Relaxed structures: Fd-3m C(100) on Cmce Bi2TeO6(010)

9 cells of C(100) on 2 of Bi2TeO6(010), with [01-1] along [10-1]; the film is strained by +0.7% and +0.4% in the plane and −0.1% along its normal. The learned potential PET-MAD placed the film on the substrate, for up to three pairs of terminations. DFT then relaxed up to 6 Å on each side of the interface, with the rest of the substrate held and the rest of the film rigid, and the same atoms of each slab alone.

The strained slab of Fd-3m C(100) alone (C144H18), relaxed in r2SCAN+rVV10:
162
Lattice="5.362 5.3732 0 -5.362 5.3732 0 0 0 28" pbc="T T F"
C -0.05 4.459 6.845
C 1.74 6.25 6.848
C -1.834 2.67 6.85
C -4.848 5.684 7.041
C -2.081 6.501 7.048
C -3.059 7.475 7.037
C -1.272 9.269 7.04
C -3.869 4.709 7.051
C -0.297 8.291 7.05
C -0.733 3.359 7.609
C 1.052 5.147 7.605
C 2.841 6.94 7.608
C 1.086 1.531 7.735
C 2.873 3.32 7.734
C 4.658 5.115 7.737
C -2.643 5.274 7.724
C -0.853 7.06 7.723
C 0.93 8.853 7.723
C 0.148 2.476 8.55
C -1.705 4.332 8.539
C 1.93 4.263 8.548
C 0.084 6.121 8.538
C 1.869 7.914 8.538
C 3.718 6.059 8.552
C -3.462 6.09 8.774
C -1.67 7.879 8.771
C 0.113 9.671 8.773
C -2.566 3.402 9.449
C 1.01 6.984 9.449
C -0.759 1.592 9.463
C 1.026 3.382 9.464
C -0.775 5.192 9.451
C 2.814 5.17 9.46
C -4.349 5.188 9.601
C -2.562 6.982 9.6
C -0.775 8.771 9.602
C 0.115 0.715 10.419
C -1.665 2.499 10.359
C 1.9 2.508 10.419
C -3.447 4.284 10.414
C 0.124 4.288 10.361
C 3.688 4.298 10.419
C -1.66 6.077 10.412
C 1.912 6.079 10.358
C 0.127 7.867 10.414
C 1.015 1.604 11.284
C -0.772 3.395 11.284
C 2.803 3.395 11.284
C -2.559 5.186 11.284
C 1.015 5.186 11.284
C 4.59 5.186 11.284
C -0.772 6.977 11.284
C 2.803 6.977 11.284
C 1.015 8.768 11.284
C 0.122 2.499 12.174
C -1.666 4.29 12.174
C 1.909 4.29 12.174
C -3.453 6.081 12.174
C 0.122 6.081 12.174
C 3.696 6.081 12.174
C -1.666 7.872 12.174
C 1.909 7.872 12.174
C 0.122 9.664 12.174
C -0.772 1.604 13.063
C -2.559 3.395 13.063
C 1.015 3.395 13.063
C -4.347 5.186 13.063
C -0.772 5.186 13.063
C 2.803 5.186 13.063
C -2.559 6.977 13.063
C 1.015 6.977 13.063
C -0.772 8.768 13.063
C 0.122 0.708 13.952
C -1.666 2.499 13.952
C 1.909 2.499 13.952
C -3.453 4.29 13.952
C 0.122 4.29 13.952
C 3.696 4.29 13.952
C -1.666 6.081 13.952
C 1.909 6.081 13.952
C 0.122 7.872 13.952
C 1.015 1.604 14.842
C -0.772 3.395 14.842
C 2.803 3.395 14.842
C -2.559 5.186 14.842
C 1.015 5.186 14.842
C 4.59 5.186 14.842
C -0.772 6.977 14.842
C 2.803 6.977 14.842
C 1.015 8.768 14.842
C 0.122 2.499 15.731
C -1.666 4.29 15.731
C 1.909 4.29 15.731
C -3.453 6.081 15.731
C 0.122 6.081 15.731
C 3.696 6.081 15.731
C -1.666 7.872 15.731
C 1.909 7.872 15.731
C 0.122 9.664 15.731
C -0.772 1.604 16.616
C -2.56 3.395 16.616
C 1.015 3.395 16.616
C -4.347 5.186 16.616
C -0.772 5.186 16.616
C 2.803 5.186 16.616
C -2.559 6.977 16.616
C 1.015 6.977 16.616
C -0.772 8.768 16.616
C 0.122 0.708 17.503
C -1.666 2.499 17.503
C 1.909 2.499 17.503
C -3.453 4.29 17.503
C 0.122 4.29 17.503
C 3.697 4.29 17.503
C -1.666 6.081 17.503
C 1.909 6.081 17.503
C 0.122 7.872 17.503
C 1.014 1.605 18.386
C -0.773 3.396 18.386
C 2.801 3.396 18.386
C -2.561 5.187 18.386
C 1.014 5.187 18.386
C 4.589 5.187 18.386
C -0.773 6.979 18.386
C 2.801 6.979 18.386
C 1.014 8.77 18.386
C 0.118 2.504 19.285
C -1.669 4.295 19.285
C 1.905 4.295 19.285
C -3.457 6.086 19.285
C 0.118 6.086 19.285
C 3.693 6.086 19.285
C -1.669 7.877 19.285
C 1.905 7.877 19.285
C 0.118 9.668 19.285
C -0.666 1.498 20.118
C -2.454 3.289 20.118
C 1.121 3.289 20.118
C -4.241 5.08 20.118
C -0.666 5.08 20.118
C 2.908 5.08 20.118
C -2.454 6.871 20.118
C 1.121 6.871 20.118
C -0.666 8.662 20.118
H 0.05 0.791 20.37
H -1.738 2.582 20.37
H 1.837 2.582 20.37
H -3.525 4.373 20.37
H 0.05 4.373 20.37
H 3.624 4.373 20.37
H -1.738 6.165 20.37
H 1.837 6.165 20.37
H 0.05 7.956 20.37
H -0.951 1.777 21.133
H -2.739 3.568 21.133
H 0.836 3.568 21.133
H -4.526 5.359 21.133
H -0.951 5.359 21.133
H 2.624 5.359 21.133
H -2.739 7.151 21.133
H 0.836 7.151 21.133
H -0.951 8.942 21.133
